Relaxed crystal structures

Mn4CuZnGa2 (R-3m), relaxed in r2SCAN:
{"group": "R-3m", "cell": {"a": 4.263, "c": 21.511}, "sites": [["Cu", "3a", 0, 0, 0], ["Zn", "3b", 0, 0, 0.5], ["Ga", "6c", 0, 0, 0.2509], ["Mn", "6c", 0, 0, 0.1229], ["Mn", "6c", 0, 0, 0.3749]]}

PaMn2GaSn (I4mm), relaxed in r2SCAN:
{"group": "I4mm", "cell": {"a": 4.141, "c": 11.725}, "sites": [["Pa", "2a", 0, 0, 0], ["Mn", "4b", 0, 0.5, 0.2285], ["Sn", "2a", 0, 0, 0.3767], ["Ga", "2a", 0, 0, 0.6033]]}
